Relaxed structures: Ti2CS2

In Ti2CS2, every S atom was replaced by O, Se or Te. Each began in the structure of Ti2CS2, and the atoms and the lattice relaxed within its symmetry.

Ti2CS2 (I4/mmm), unstable to distortion according to a learned potential, relaxed in rev-vdW-DF2 (VASP):
{"group": "I4/mmm", "cell": {"a": 4.059, "c": 10.563}, "sites": [["C", "2b", 0, 0, 0.5], ["S", "4e", 0, 0, 0.145], ["Ti", "4c", 0, 0.5, 0]]}

Ti2CS2 (I4/mmm), unstable to distortion according to a learned potential, relaxed in LDA (SIESTA) (doubtful: it relaxed to a cell whose proportions differ from the given one's by over 8%):
{"group": "I4/mmm", "cell": {"a": 4.026, "c": 9.871}, "sites": [["C", "2b", 0, 0, 0.5], ["S", "4e", 0, 0, 0.1527], ["Ti", "4c", 0, 0.5, 0]]}

Ti2CO2 (I4/mmm), unstable to distortion according to a learned potential, relaxed in r2SCAN+rVV10 (our DFT code):
{"group": "I4/mmm", "cell": {"a": 3.838, "c": 8.532}, "sites": [["C", "2b", 0, 0, 0.5], ["O", "4e", 0, 0, 0.1315], ["Ti", "4c", 0, 0.5, 0]]}

Ti2CO2 (I4/mmm), unstable to distortion according to a learned potential, relaxed in rVV10 (our DFT code):
{"group": "I4/mmm", "cell": {"a": 3.883, "c": 8.534}, "sites": [["C", "2b", 0, 0, 0.5], ["O", "4e", 0, 0, 0.1336], ["Ti", "4c", 0, 0.5, 0]]}

Ti2CO2 (I4/mmm), unstable to distortion according to a learned potential, relaxed in rev-vdW-DF2 (VASP):
{"group": "I4/mmm", "cell": {"a": 3.856, "c": 8.492}, "sites": [["C", "2b", 0, 0, 0.5], ["O", "4e", 0, 0, 0.1329], ["Ti", "4c", 0, 0.5, 0]]}

Ti2CSe2 (I4/mmm), relaxed in rVV10 (our DFT code):
{"group": "I4/mmm", "cell": {"a": 4.131, "c": 11.61}, "sites": [["C", "2b", 0, 0, 0.5], ["Se", "4e", 0, 0, 0.1476], ["Ti", "4c", 0, 0.5, 0]]}

Ti2CSe2 (I4/mmm), relaxed in rev-vdW-DF2 (VASP):
{"group": "I4/mmm", "cell": {"a": 4.1, "c": 11.452}, "sites": [["C", "2b", 0, 0, 0.5], ["Se", "4e", 0, 0, 0.1476], ["Ti", "4c", 0, 0.5, 0]]}

Ti2CTe2 (I4/mmm), relaxed in r2SCAN+rVV10 (our DFT code):
{"group": "I4/mmm", "cell": {"a": 4.137, "c": 13.195}, "sites": [["C", "2b", 0, 0, 0.5], ["Te", "4e", 0, 0, 0.1475], ["Ti", "4c", 0, 0.5, 0]]}

Ti2CTe2 (I4/mmm), relaxed in rVV10 (our DFT code):
{"group": "I4/mmm", "cell": {"a": 4.167, "c": 13.265}, "sites": [["C", "2b", 0, 0, 0.5], ["Te", "4e", 0, 0, 0.1497], ["Ti", "4c", 0, 0.5, 0]]}

Ti2CTe2 (I4/mmm), relaxed in LDA (SIESTA):
{"group": "I4/mmm", "cell": {"a": 4.084, "c": 12.626}, "sites": [["C", "2b", 0, 0, 0.5], ["Te", "4e", 0, 0, 0.1539], ["Ti", "4c", 0, 0.5, 0]]}

Ti2CSe2 (I4/mmm), held on the lattice of Ti2CS2, relaxed in r2SCAN+rVV10 (our DFT code):
{"group": "I4/mmm", "cell": {"a": 4.051, "c": 10.795}, "sites": [["C", "2b", 0, 0, 0.5], ["Se", "4e", 0, 0, 0.1547], ["Ti", "4c", 0, 0.5, 0]]}

Ti2CSe2 (I4/mmm), held on the lattice of Ti2CS2, relaxed in rVV10 (our DFT code):
{"group": "I4/mmm", "cell": {"a": 4.088, "c": 10.732}, "sites": [["C", "2b", 0, 0, 0.5], ["Se", "4e", 0, 0, 0.1579], ["Ti", "4c", 0, 0.5, 0]]}

Ti2CSe2 (I4/mmm), held on the lattice of Ti2CS2, relaxed in rev-vdW-DF2 (VASP):
{"group": "I4/mmm", "cell": {"a": 4.059, "c": 10.563}, "sites": [["C", "2b", 0, 0, 0.5], ["Se", "4e", 0, 0, 0.1586], ["Ti", "4c", 0, 0.5, 0]]}
